Relaxed surfaces of MgIrO4 (P21/c)

Miller indices refer to the conventional cell with roughly a = 5.6 Å, b = 4.6 Å, c = 5.5 Å, beta = 112.5°. A slab's termination, or an adsorbate's site, needn't be the most stable one. Unless it was free, the lattice is the bulk crystal's, which may come from another functional.

A (11-1) slab with CO added as an adsorbate (1 C, 12 Ir, 12 Mg and 49 O atoms, net moment 0.8 μB), relaxed in RPBE with the first 46 atoms held:
74
Lattice="7.2701 0 0 -2.1972 11.3861 0 0 0 23.6498" pbc="T T F"
O 5.011 2.876 5.893
O 0.277 8.57 5.893
O 5.948 5.488 6.044
O 1.214 11.181 6.044
O 6.076 0.252 6.912
O 1.342 5.945 6.912
O 2.352 2.409 6.974
O 4.888 8.102 6.974
Ir 5.474 4.116 7.149
Ir 0.741 9.809 7.149
Mg 4.218 1.34 7.165
O 0.03 3.348 7.183
O 3.652 4.962 7.176
Mg -0.515 7.033 7.165
O 2.566 9.041 7.183
O -1.081 10.655 7.176
Mg 0.58 1.303 7.321
Mg 3.116 6.996 7.321
Ir 1.843 4.181 7.396
Ir 4.38 9.874 7.396
O 4.908 2.887 8.499
O 0.174 8.58 8.499
O 6.047 5.522 8.599
O 1.314 11.215 8.599
O 1.746 4.262 9.239
O 4.282 9.955 9.239
O 0.396 1.276 9.321
O 2.932 6.969 9.321
O 2.915 1.706 10.471
O 5.451 7.399 10.471
O 5.307 0.682 10.584
Mg 1.104 2.747 10.575
Mg 4.739 2.747 10.575
O 4.172 4.812 10.566
Ir 2.372 5.594 10.575
Ir 6.007 5.594 10.575
O 0.573 6.375 10.584
Mg 0.005 8.44 10.575
Mg 3.641 8.44 10.575
O -0.562 10.506 10.566
Ir 1.274 11.287 10.575
Ir 4.909 11.287 10.575
O -0.707 3.788 10.679
O 1.83 9.481 10.679
O 1.813 4.218 11.828
O 4.349 9.911 11.828
O 0.516 1.201 11.93
O 2.983 6.932 11.917
O 3.388 0.006 12.622
O 4.545 2.758 12.598
O 5.959 5.678 12.555
O -0.196 8.331 12.651
O 5.79 0.458 13.743
Ir 0.295 1.275 13.78
Mg 1.554 4.269 13.831
Ir 2.867 7.027 13.759
Mg 4.162 9.815 13.804
Ir 4.137 1.418 13.853
Mg 5.241 4.223 13.99
O 1.059 6.259 13.972
Ir -0.756 7.09 14.006
O 4.685 7.828 13.976
Mg 0.47 9.851 13.974
O -0.141 3.088 14.091
O 3.351 5.245 14.243
O 2.359 8.826 14.17
O -1.415 10.88 14.262
O 2.218 2.005 14.44
O 6.065 5.717 15.128
O 4.674 2.57 15.186
O -0.292 8.34 15.257
O 3.278 0.245 15.41
C 2.329 1.118 15.663
O 1.598 1.289 16.596

A (11-1) slab with CO added as an adsorbate (1 C, 12 Ir, 12 Mg and 49 O atoms, net moment 0.2 μB), relaxed in RPBE with the first 46 atoms held:
74
Lattice="7.2701 0 0 -2.1972 11.3861 0 0 0 23.6498" pbc="T T F"
O 5.011 2.876 5.893
O 0.277 8.57 5.893
O 5.948 5.488 6.044
O 1.214 11.181 6.044
O 6.076 0.252 6.912
O 1.342 5.945 6.912
O 2.352 2.409 6.974
O 4.888 8.102 6.974
Ir 5.474 4.116 7.149
Ir 0.741 9.809 7.149
Mg 4.218 1.34 7.165
O 0.03 3.348 7.183
O 3.652 4.962 7.176
Mg -0.515 7.033 7.165
O 2.566 9.041 7.183
O -1.081 10.655 7.176
Mg 0.58 1.303 7.321
Mg 3.116 6.996 7.321
Ir 1.843 4.181 7.396
Ir 4.38 9.874 7.396
O 4.908 2.887 8.499
O 0.174 8.58 8.499
O 6.047 5.522 8.599
O 1.314 11.215 8.599
O 1.746 4.262 9.239
O 4.282 9.955 9.239
O 0.396 1.276 9.321
O 2.932 6.969 9.321
O 2.915 1.706 10.471
O 5.451 7.399 10.471
O 5.307 0.682 10.584
Mg 1.104 2.747 10.575
Mg 4.739 2.747 10.575
O 4.172 4.812 10.566
Ir 2.372 5.594 10.575
Ir 6.007 5.594 10.575
O 0.573 6.375 10.584
Mg 0.005 8.44 10.575
Mg 3.641 8.44 10.575
O -0.562 10.506 10.566
Ir 1.274 11.287 10.575
Ir 4.909 11.287 10.575
O -0.707 3.788 10.679
O 1.83 9.481 10.679
O 1.813 4.218 11.828
O 4.349 9.911 11.828
O 0.475 1.219 11.92
O 2.992 6.923 11.922
O 5.992 5.677 12.551
O 1.211 11.3 12.562
O 4.574 2.722 12.7
O -0.151 8.311 12.69
Ir 0.349 1.291 13.766
Ir 3.984 1.295 13.843
Mg 1.644 4.164 13.834
Ir 2.914 6.99 13.769
Mg 4.185 9.852 13.83
O 5.779 0.512 13.887
O 2.196 2.083 13.917
Mg 5.308 4.227 13.891
O 1.11 6.213 13.997
Ir -0.709 7.069 14.024
O 4.728 7.823 13.982
Mg 0.533 9.831 14.149
O -0.143 3.056 14.241
O 3.423 5.202 14.222
O 2.404 8.779 14.187
O -1.354 10.931 14.317
O 6.085 5.676 15.109
O -0.262 8.286 15.312
O 3.555 0.033 15.389
O 4.312 2.096 15.692
C 3.904 0.976 16.352
O 3.854 0.812 17.542

A (11-1) slab with OH added as an adsorbate (1 H, 12 Ir, 12 Mg and 49 O atoms, net moment 0.6 μB), relaxed in r2SCAN with the first 44 atoms held:
74
Lattice="7.1388 0 0 -2.1419 11.1623 0 0 0 23.4525" pbc="T T F"
O 4.978 2.786 5.879
O 0.338 8.367 5.879
O 5.906 5.367 6.015
O 1.266 10.948 6.015
O 6.018 0.23 6.872
O 2.379 2.336 6.915
O 1.378 5.811 6.873
O 4.877 7.918 6.915
Ir 5.441 4.011 7.111
Ir 0.8 9.593 7.111
Mg 4.195 1.291 7.151
O 0.098 3.245 7.153
O 3.648 4.853 7.155
Mg -0.445 6.872 7.151
O 2.596 8.826 7.154
O -0.992 10.434 7.155
Mg 0.634 1.258 7.258
Mg 3.133 6.839 7.258
Ir 1.873 4.076 7.371
Ir 4.371 9.657 7.371
O 4.873 2.798 8.453
O 6.005 5.401 8.523
O 0.233 8.38 8.453
O 1.365 10.982 8.523
O 0.457 1.228 9.231
O 1.774 4.139 9.178
O 2.955 6.809 9.231
O 4.273 9.721 9.178
O 2.927 1.674 10.37
O 5.426 7.255 10.37
O 5.276 0.657 10.483
Mg 1.16 2.677 10.476
Mg 4.729 2.677 10.476
O 4.182 4.696 10.469
Ir 2.409 5.467 10.476
Ir 5.978 5.467 10.476
O 0.636 6.238 10.483
Mg 0.089 8.258 10.476
Mg 3.658 8.258 10.476
O -0.458 10.277 10.47
Ir 1.338 11.048 10.476
Ir 4.908 11.048 10.476
O -0.608 3.679 10.582
O 1.891 9.26 10.582
O 1.861 4.111 11.693
O 4.381 9.704 11.703
O 0.539 1.212 11.776
O 2.977 6.786 11.798
O 5.963 5.518 12.425
O 1.296 11.137 12.42
O 4.593 2.468 12.491
O -0.113 8.118 12.486
Ir 0.449 1.255 13.585
Mg 1.693 4.064 13.638
O 2.392 8.619 13.645
Mg 0.604 9.63 13.716
Mg 4.173 9.647 13.651
O 5.82 0.478 13.83
O 2.223 2.088 13.824
Mg 5.284 4.035 13.761
O 3.494 5.05 13.83
O 1.155 6.03 13.815
Ir 2.935 6.831 13.753
Ir -0.632 6.896 13.837
O 4.719 7.669 13.82
Ir 4.026 1.322 13.86
O -0.058 3.013 14.006
O -1.201 10.665 14.04
O 5.983 5.56 14.937
O 1.421 11.101 14.898
O -0.064 8.107 15.045
O 4.476 2.551 15.075
O 2.915 6.995 15.667
H 2.064 6.683 16.002

A (11-1) slab (12 Ir, 12 Mg and 48 O atoms, net moment 1.6 μB), relaxed in r2SCAN with the first 44 atoms held:
72
Lattice="7.1388 0 0 -2.1419 11.1623 0 0 0 23.4525" pbc="T T F"
O 4.978 2.786 5.879
O 0.338 8.367 5.879
O 5.906 5.367 6.015
O 1.266 10.948 6.015
O 6.018 0.23 6.872
O 2.379 2.336 6.915
O 1.378 5.811 6.873
O 4.877 7.918 6.915
Ir 5.441 4.011 7.111
Ir 0.8 9.593 7.111
Mg 4.195 1.291 7.151
O 0.098 3.245 7.153
O 3.648 4.853 7.155
Mg -0.445 6.872 7.151
O 2.596 8.826 7.154
O -0.992 10.434 7.155
Mg 0.634 1.258 7.258
Mg 3.133 6.839 7.258
Ir 1.873 4.076 7.371
Ir 4.371 9.657 7.371
O 4.873 2.798 8.453
O 6.005 5.401 8.523
O 0.233 8.38 8.453
O 1.365 10.982 8.523
O 0.457 1.228 9.231
O 1.774 4.139 9.178
O 2.955 6.809 9.231
O 4.273 9.721 9.178
O 2.927 1.674 10.37
O 5.426 7.255 10.37
O 5.276 0.657 10.483
Mg 1.16 2.677 10.476
Mg 4.729 2.677 10.476
O 4.182 4.696 10.469
Ir 2.409 5.467 10.476
Ir 5.978 5.467 10.476
O 0.636 6.238 10.483
Mg 0.089 8.258 10.476
Mg 3.658 8.258 10.476
O -0.458 10.277 10.47
Ir 1.338 11.048 10.476
Ir 4.908 11.048 10.476
O -0.608 3.679 10.582
O 1.891 9.26 10.582
O 1.858 4.118 11.708
O 4.369 9.701 11.714
O 0.544 1.212 11.776
O 2.984 6.819 11.77
O 5.966 5.527 12.431
O 1.303 11.13 12.425
O 4.594 2.506 12.493
O -0.093 8.144 12.498
Ir 0.45 1.268 13.584
Ir 2.942 6.847 13.642
Mg 1.697 4.074 13.663
Mg 4.174 9.673 13.667
O 5.816 0.492 13.817
O 2.226 2.1 13.812
Mg 5.291 4.041 13.778
O 1.179 6.07 13.832
Ir -0.625 6.908 13.844
Mg 0.597 9.649 13.757
Ir 4.024 1.334 13.852
O 3.49 5.076 13.931
O 4.701 7.668 13.85
O 2.4 8.623 13.878
O -0.05 3.019 14.024
O -1.206 10.686 14.069
O 6.019 5.557 14.948
O 1.414 11.131 14.921
O 4.483 2.562 15.073
O -0.129 8.138 15.064

A (11-1) slab (16 Ir, 16 Mg and 64 O atoms), relaxed in r2SCAN:
96
Lattice="7.1388 0 0 -2.1419 11.1623 0 0 0 26.7103" pbc="T T F"
O 4.975 2.796 7.083
O 0.335 8.377 7.083
O 5.872 5.382 7.218
O 1.231 10.963 7.218
O 5.994 0.221 8.121
O 2.327 2.364 8.118
O 1.354 5.802 8.121
O 4.825 7.946 8.119
Mg 4.164 1.317 8.317
Ir 5.406 4.026 8.332
Mg -0.476 6.898 8.317
Ir 0.765 9.607 8.332
O 0.064 3.267 8.445
O 3.616 4.86 8.398
O 2.563 8.848 8.445
O -1.024 10.441 8.398
Mg 0.603 1.274 8.512
Mg 3.101 6.856 8.512
Ir 1.845 4.084 8.654
Ir 4.344 9.665 8.654
O 4.816 2.771 9.644
O 0.176 8.352 9.644
O 5.97 5.451 9.724
O 1.329 11.032 9.724
O 0.466 1.172 10.501
O 1.809 4.11 10.456
O 2.964 6.753 10.501
O 4.307 9.691 10.456
O 2.917 1.68 11.644
Mg 4.739 2.683 11.637
Ir 5.994 5.482 11.635
O 5.415 7.261 11.644
Mg 0.098 8.264 11.637
Ir 1.354 11.063 11.635
O 5.277 0.67 11.679
O -0.596 3.693 11.724
O 0.636 6.252 11.679
O 1.902 9.274 11.724
Mg 1.131 2.65 11.821
O 4.211 4.694 11.752
Ir 2.44 5.493 11.8
Mg 3.63 8.231 11.821
O -0.429 10.275 11.752
Ir 4.939 11.074 11.8
O 1.881 4.178 12.997
O 4.38 9.759 12.997
O 0.448 1.226 13.088
O 2.946 6.807 13.088
O 6.021 5.466 13.623
O 1.381 11.047 13.623
O 4.588 2.514 13.713
O -0.053 8.095 13.713
Ir 4.028 1.198 14.91
Mg 5.338 4.042 14.89
Ir -0.612 6.779 14.91
Mg 0.697 9.623 14.89
O 5.833 0.44 15.031
O 2.258 1.997 14.958
O -0.073 2.999 14.986
O 1.192 6.021 15.031
O 4.756 7.579 14.958
O 2.425 8.58 14.986
Ir 0.475 1.209 15.076
Mg 1.73 4.008 15.073
O 3.552 5.011 15.066
Ir 2.973 6.79 15.076
Mg 4.229 9.59 15.073
O -1.088 10.592 15.066
O 6.003 5.52 16.209
O 1.363 11.101 16.209
O 4.66 2.582 16.255
O 0.02 8.163 16.255
O 0.499 1.24 16.986
O 2.998 6.821 16.986
O 1.653 3.921 17.066
O 4.151 9.502 17.066
Ir 4.624 2.607 18.056
Ir -0.017 8.188 18.056
Mg 5.867 5.417 18.198
Mg 1.226 10.998 18.198
O 2.853 1.831 18.312
O 6.405 3.424 18.265
O 5.351 7.412 18.312
O 1.764 9.006 18.266
Ir 1.063 2.666 18.379
Mg 2.305 5.374 18.393
Ir 3.562 8.247 18.379
Mg 4.803 10.955 18.393
O 5.115 0.889 18.589
O 4.142 4.327 18.592
O 0.475 6.47 18.589
O -0.498 9.908 18.592
O 0.597 1.31 19.492
O 3.096 6.891 19.492
O 1.494 3.895 19.627
O 3.992 9.476 19.627

A (10-1) slab (12 Ir, 12 Mg and 48 O atoms), relaxed in r2SCAN:
72
Lattice="4.6197 0 0 0 12.2297 0 0 0 27.5881" pbc="T T F"
O 2.596 0.478 6.878
O 2.596 6.593 6.878
O 3.273 3.106 7.229
O 3.273 9.22 7.229
Ir 2.443 1.727 8.126
Mg 2.348 4.75 8.086
Ir 2.443 7.842 8.126
Mg 2.348 10.865 8.086
O 1.238 3.027 8.625
O 1.238 9.142 8.625
O 1.355 0.207 8.927
O 1.355 6.322 8.927
O 3.805 4.863 9.415
O 3.805 10.978 9.416
O 3.66 1.625 9.487
O 3.66 7.74 9.487
Ir 0.072 0.136 10.377
Mg 0.055 3.241 10.352
Ir 0.072 6.251 10.377
Mg 0.055 9.356 10.352
O 0.944 1.599 11.19
O 1.07 4.816 11.166
O 0.944 7.714 11.19
O 1.07 10.931 11.166
O 3.362 0.119 11.785
O 3.231 3.402 11.755
O 3.362 6.234 11.785
O 3.232 9.517 11.755
Mg 2.359 1.747 12.639
Mg 2.359 7.862 12.639
Ir 2.367 4.805 12.654
Ir 2.367 10.919 12.654
O 1.475 0.087 13.512
O 1.372 3.363 13.503
O 1.475 6.201 13.512
O 1.372 9.477 13.503
O 3.785 1.934 14.076
O 3.682 4.773 14.085
O 3.785 8.049 14.077
O 3.682 10.888 14.085
Mg 0.049 0.273 14.949
Ir 0.057 3.331 14.934
Mg 0.049 6.388 14.949
Ir 0.057 9.446 14.934
O 1.052 1.902 15.803
O 0.922 4.734 15.833
O 1.052 8.017 15.803
O 0.922 10.849 15.833
O 3.254 0.422 16.398
O 3.38 3.32 16.422
O 3.254 6.537 16.398
O 3.38 9.434 16.422
Ir 2.382 1.885 17.212
Mg 2.365 4.894 17.236
Ir 2.382 8 17.212
Mg 2.365 11.009 17.236
O 1.35 0.395 18.101
O 1.35 6.51 18.101
O 1.495 3.273 18.173
O 1.495 9.388 18.173
O 3.665 1.814 18.661
O 3.665 7.929 18.661
O 3.548 5.108 18.963
O 3.547 11.223 18.963
Ir 0.133 0.294 19.462
Mg 0.038 3.386 19.502
Ir 0.134 6.408 19.462
Mg 0.038 9.5 19.502
O 0.963 5.03 20.359
O 0.963 11.145 20.359
O 0.286 1.542 20.71
O 0.286 7.657 20.71
